Relaxed surfaces of CdOFH (P212121)

Miller indices refer to the conventional cell with roughly a = 4.8 Å, b = 5.6 Å, c = 6.8 Å. A slab's termination, or an adsorbate's site, needn't be the most stable one. Unless it was free, the lattice is the bulk crystal's, which may come from another functional.

A (010) slab (8 Cd, 8 F, 8 H and 8 O atoms), relaxed in r2SCAN:
32
Lattice="4.8152 0 0 0 6.8552 0 0 0 24.4111" pbc="T T F"
O 2.169 4.265 7.231
F 2.512 0.853 7.372
H 3.087 4.24 7.541
H 3.957 0.83 8.071
Cd 1.216 2.549 8.057
Cd 1.317 5.991 8.188
O 4.774 0.846 8.631
F 4.606 4.284 8.797
F 2.314 2.554 10.053
O 2.402 6.037 10.168
Cd 3.756 0.862 10.713
H 1.647 6.064 10.788
Cd 3.605 4.295 10.873
H 0.89 2.618 10.958
O 0.09 2.588 11.52
F 0.179 5.999 11.659
F 2.587 0.856 12.752
O 2.498 4.267 12.892
Cd 1.197 2.56 13.538
H 3.298 4.238 13.453
H 4.054 0.791 13.623
Cd 1.348 5.993 13.699
O 4.81 0.818 14.243
F 4.722 4.301 14.358
F 2.198 2.571 15.614
O 2.367 6.009 15.78
Cd 3.725 0.864 16.223
H 1.549 6.025 16.34
Cd 3.623 4.306 16.354
H 0.679 2.615 16.87
F 0.105 6.002 17.039
O 4.576 2.59 17.18

A (110) slab (12 Cd, 12 F, 12 H and 12 O atoms), relaxed in r2SCAN:
48
Lattice="6.8552 0 0 0 7.3526 0 0 0 24.8552" pbc="T T F"
H 0.765 6.96 6.742
H 6.023 2.582 7.23
O 0.81 0.289 7.416
F 4.346 6.409 7.643
O 5.916 2.74 8.175
F 2.71 2.531 8.332
Cd 2.583 0.15 8.678
Cd 5.969 0.249 8.749
Cd 4.288 4.217 8.734
Cd 0.887 3.697 8.974
O 2.417 5.259 9.281
F 6.168 5.336 9.38
O 4.267 0.58 10.117
F 0.852 0.461 10.338
H 4.249 1.541 10.294
H 2.415 5.357 10.254
F 4.331 3.237 10.847
H 0.808 2.037 10.922
H 6.136 5.676 11.012
O 0.834 3.005 11.08
F 2.543 5.586 11.958
O 6.044 5.758 11.984
Cd 4.297 7.104 12.271
Cd 2.592 3.311 12.405
Cd 6.02 3.527 12.45
Cd 0.87 7.086 12.585
O 2.617 1.08 12.872
F 5.971 1.251 12.897
H 2.709 1.162 13.844
O 4.262 3.833 13.775
H 4.236 4.801 13.933
F 0.903 3.601 14.008
F 4.28 6.377 14.517
H 5.843 1.48 14.601
H 0.821 5.297 14.561
O 0.84 6.258 14.738
F 2.74 1.502 15.475
O 5.844 1.579 15.575
Cd 4.314 3.14 15.881
Cd 0.86 2.621 16.121
Cd 2.541 6.589 16.106
Cd 6.01 6.687 16.177
F 6.137 4.307 16.524
O 2.488 4.098 16.68
F 0.919 0.429 17.212
O 4.237 6.549 17.439
H 2.595 4.256 17.625
H 4.193 7.231 18.114

A (102) slab (16 Cd, 16 F, 16 H and 16 O atoms), relaxed in r2SCAN:
64
Lattice="5.5565 0 0 0 11.821 0 0 0 24.1297" pbc="T T F"
O 3.52 2.463 7.232
O 4.709 11.313 7.259
H 2.854 1.794 7.445
F 4.724 5.344 7.405
F 3.746 8.263 7.433
H 5.412 10.675 7.448
Cd 5.356 1.451 7.906
Cd 2.776 4.309 7.973
H 2.67 7.022 7.965
Cd 2.959 10.282 7.983
H 0.125 4.089 8.061
Cd 0.027 7.226 8.074
F 1.85 0.454 8.434
O 2.065 6.397 8.421
F 0.955 9.337 8.37
O 0.714 3.433 8.495
F 4.691 1.433 10.122
F 3.637 4.412 10.114
O 4.845 7.439 10.164
O 3.487 10.351 10.15
Cd 2.826 6.52 10.593
Cd 5.528 9.511 10.603
H 2.919 9.7 10.61
Cd 2.655 0.523 10.674
Cd 0.108 3.457 10.677
H 5.42 6.828 10.666
H 2.7 3.183 10.898
H 0.071 0.273 10.964
O 2.086 2.563 11.338
F 0.852 5.565 11.271
F 1.925 8.511 11.292
O 0.692 11.454 11.366
O 4.864 3.453 12.792
O 3.47 6.383 12.764
F 4.703 9.326 12.838
F 3.63 0.45 12.858
H 5.478 2.833 13.232
H 2.849 5.743 13.165
Cd 2.886 2.558 13.453
Cd 5.433 5.493 13.455
H 0.141 8.137 13.52
Cd 2.75 8.326 13.527
H 2.641 11.009 13.464
Cd 0.047 11.317 13.537
F 0.859 1.603 14.016
F 1.913 4.583 14.008
O 0.708 7.486 13.98
O 2.066 10.397 13.966
O 3.492 2.583 15.635
F 4.629 5.562 15.696
O 4.843 11.44 15.708
F 3.733 8.499 15.76
H 2.904 1.926 16.069
Cd 0.181 7.555 16.147
Cd 2.806 10.611 16.055
Cd 5.554 1.707 16.156
Cd 2.578 4.564 16.224
H 5.448 10.814 16.165
F 1.945 0.672 16.725
H 0.075 4.222 16.685
H 2.633 7.162 16.682
F 0.968 9.573 16.696
O 0.742 3.552 16.898
O 1.93 6.524 16.871

A (120) slab (20 Cd, 20 F, 20 H and 20 O atoms), relaxed in r2SCAN with the first 32 atoms held:
80
Lattice="6.8552 0 0 0 11.1184 0 0 0 27.538" pbc="T T F"
H 2.619 0.073 11.455
Cd 5.992 6.013 11.693
Cd 2.565 5.807 11.765
H 6.047 0.629 12.003
F 4.289 9.352 12.736
Cd 4.29 2.416 12.825
H 4.236 7.62 12.829
O 6.021 1.002 12.906
F 5.994 4.013 12.863
O 0.835 9.34 12.907
F 2.567 0.86 13.002
Cd 0.863 2.457 13.039
O 2.593 3.871 12.959
O 4.262 6.651 12.958
H 0.808 8.372 13.036
F 0.861 6.639 13.129
H 2.619 4.244 13.862
Cd 5.992 10.184 14.1
Cd 2.565 9.978 14.171
H 6.047 4.8 14.409
F 4.289 2.405 15.142
H 4.236 0.672 15.235
Cd 4.29 6.587 15.232
O 0.835 2.393 15.313
O 6.021 5.173 15.312
F 5.994 8.184 15.269
H 0.808 1.424 15.442
F 2.567 5.031 15.408
Cd 0.863 6.628 15.446
O 2.593 8.042 15.365
O 4.262 10.822 15.364
F 0.861 10.81 15.535
H 6.177 3.215 7.129
H 0.76 0.203 7.638
O 2.632 6.303 7.852
O 6.059 3.656 7.978
O 0.832 1.066 8.052
F 2.698 3.499 8.21
Cd 4.359 5.072 8.16
F 6.082 6.486 8.221
Cd 0.954 5.027 8.338
H 2.656 6.979 8.545
F 4.401 0.105 8.616
Cd 2.618 1.46 9.233
Cd 6.006 1.626 9.29
H 6.038 7.526 9.497
Cd 4.362 9.529 10.343
H 4.243 3.307 10.401
F 4.31 5.08 10.429
F 2.657 7.813 10.394
O 6.001 8.003 10.361
O 4.289 2.341 10.518
O 0.832 5.101 10.577
O 2.555 10.736 10.592
F 6.182 10.856 10.625
F 0.884 2.42 10.7
H 0.81 4.132 10.739
Cd 0.93 9.277 10.691
H 2.685 8.465 16.239
Cd 2.531 3.064 16.599
Cd 6.006 3.236 16.601
H 5.848 9.074 16.726
F 4.29 6.638 17.543
O 5.865 9.44 17.634
Cd 4.323 11.02 17.574
F 2.751 9.354 17.65
F 6.134 1.155 17.798
O 4.235 3.667 17.788
F 0.88 4.02 17.822
O 0.86 6.579 17.843
H 4.197 4.631 17.859
H 0.86 5.583 17.915
Cd 0.859 10.626 17.865
O 2.495 1.025 18.001
H 2.527 1.539 18.816
Cd 6.009 7.563 18.822
Cd 2.571 7.462 18.861
F 0.913 8.862 19.589
O 4.294 7.504 20.137
H 4.275 8.101 20.887

A (001) slab (8 Cd, 8 F, 8 H and 8 O atoms), relaxed in r2SCAN:
32
Lattice="4.8152 0 0 0 5.5565 0 0 0 26.4739" pbc="T T F"
H 0.855 2.892 7.05
F 2.211 1.619 7.246
O 0.156 3.55 7.207
Cd 1.12 5.39 7.513
Cd 3.677 2.668 8.787
O 4.712 0.706 9.131
F 2.572 4.662 9.066
H 3.944 0.107 9.198
H 1.589 2.675 10.51
O 2.362 2.077 10.554
F 0.133 3.634 10.601
Cd 1.268 0.1 10.8
Cd 3.544 2.868 12.271
F 4.676 0.849 12.462
O 2.461 4.857 12.483
H 3.235 5.452 12.53
H 0.827 2.882 13.944
F 2.268 1.929 14.012
O 0.053 3.478 13.991
Cd 1.137 5.467 14.203
Cd 3.675 2.679 15.674
O 4.77 0.701 15.92
F 2.541 4.701 15.873
H 3.997 0.104 15.963
O 2.305 2.072 17.343
H 1.536 2.672 17.276
F 0.164 3.673 17.408
Cd 1.27 0.111 17.687
Cd 3.528 2.944 18.961
F 4.619 1.16 19.228
O 2.564 4.784 19.267
H 3.263 5.442 19.424

A (010) slab (12 Cd, 12 F, 12 H and 12 O atoms), relaxed in r2SCAN with the first 20 atoms held:
48
Lattice="4.8152 0 0 0 6.8552 0 0 0 29.9676" pbc="T T F"
O 0.052 2.593 11.51
F 0.127 5.994 11.665
F 2.534 0.861 12.747
O 2.459 4.262 12.901
Cd 1.133 2.565 13.512
H 3.234 4.236 13.496
H 3.989 0.808 13.693
Cd 1.275 5.992 13.677
O 4.763 0.835 14.289
F 4.688 4.289 14.443
F 2.281 2.567 15.525
O 2.356 6.021 15.679
Cd 3.683 0.863 16.29
H 1.581 6.047 16.275
H 0.826 2.619 16.471
Cd 3.54 4.29 16.455
O 0.052 2.593 17.067
F 0.127 5.994 17.221
F 2.534 0.861 18.303
O 2.459 4.262 18.457
O 2.112 4.265 7.236
F 2.461 0.853 7.38
H 3.03 4.239 7.549
H 3.904 0.831 8.082
Cd 1.162 2.55 8.062
Cd 1.263 5.99 8.195
O 4.722 0.846 8.641
F 4.555 4.286 8.808
F 2.272 2.556 10.053
O 2.351 6.038 10.174
Cd 3.703 0.863 10.724
H 1.595 6.066 10.792
H 0.849 2.619 10.945
Cd 3.55 4.295 10.883
H 3.256 4.236 19.023
Cd 1.143 2.561 19.085
H 4.002 0.789 19.175
Cd 1.296 5.992 19.243
O 4.758 0.817 19.793
F 4.68 4.299 19.914
F 2.148 2.57 21.159
O 2.314 6.009 21.327
Cd 3.671 0.865 21.772
Cd 3.57 4.306 21.905
H 1.496 6.024 21.886
H 0.622 2.617 22.419
F 0.054 6.002 22.588
O 4.52 2.59 22.731

A (110) slab (20 Cd, 20 F, 20 H and 20 O atoms), relaxed in r2SCAN with the first 30 atoms held:
80
Lattice="6.8552 0 0 0 7.3526 0 0 0 32.133" pbc="T T F"
Cd 0.863 7.08 12.535
O 2.593 1.089 12.922
F 5.994 1.255 12.878
O 4.262 3.717 13.831
H 2.619 1.146 13.898
F 0.861 3.649 13.989
H 4.236 4.674 14.026
H 0.808 5.317 14.468
F 4.289 6.342 14.506
H 6.047 1.492 14.597
O 0.835 6.275 14.663
F 2.567 1.384 15.616
O 6.021 1.549 15.572
Cd 4.29 2.912 15.959
Cd 2.565 6.463 16.067
Cd 5.992 6.681 16.066
Cd 0.863 2.88 16.174
F 5.994 4.408 16.517
O 2.593 4.243 16.561
H 2.619 4.3 17.536
O 4.262 6.87 17.47
F 0.861 6.803 17.627
H 4.236 0.475 17.665
H 0.808 1.118 18.107
F 4.289 2.143 18.144
H 6.047 4.646 18.236
O 0.835 2.075 18.302
O 6.021 4.703 19.211
F 2.567 4.537 19.255
Cd 4.29 6.065 19.598
H 0.737 6.973 6.74
H 6.021 2.571 7.24
O 0.787 0.298 7.42
F 4.331 6.421 7.64
O 5.906 2.738 8.183
F 2.699 2.533 8.324
Cd 2.568 0.154 8.67
Cd 4.276 4.217 8.726
Cd 5.946 0.255 8.756
Cd 0.878 3.699 8.98
O 2.409 5.262 9.277
F 6.153 5.337 9.366
O 4.243 0.584 10.129
F 0.845 0.472 10.326
H 4.223 1.547 10.297
H 2.419 5.355 10.251
F 4.302 3.243 10.846
H 0.803 2.05 10.93
H 6.087 5.669 10.997
O 0.83 3.017 11.088
F 2.555 5.584 11.96
O 6.009 5.756 11.969
Cd 4.284 7.127 12.292
Cd 2.582 3.312 12.43
Cd 5.988 3.529 12.441
Cd 2.561 2.263 19.692
Cd 6.009 2.481 19.703
Cd 0.857 6.018 19.841
O 2.582 0.036 20.164
F 5.983 0.208 20.173
O 4.258 2.775 21.045
H 2.659 0.123 21.136
H 4.23 3.742 21.203
F 0.874 2.549 21.287
H 0.795 4.245 21.836
F 4.272 5.32 21.807
H 5.847 0.437 21.882
O 0.815 5.208 22.004
F 2.725 0.455 22.767
O 5.837 0.531 22.856
Cd 4.306 2.093 23.153
Cd 0.848 1.575 23.407
Cd 2.519 5.537 23.377
Cd 5.996 5.638 23.463
F 6.127 3.259 23.809
O 2.478 3.054 23.95
F 0.903 6.724 24.493
O 4.214 5.494 24.713
H 2.593 3.221 24.893
H 4.164 6.171 25.393
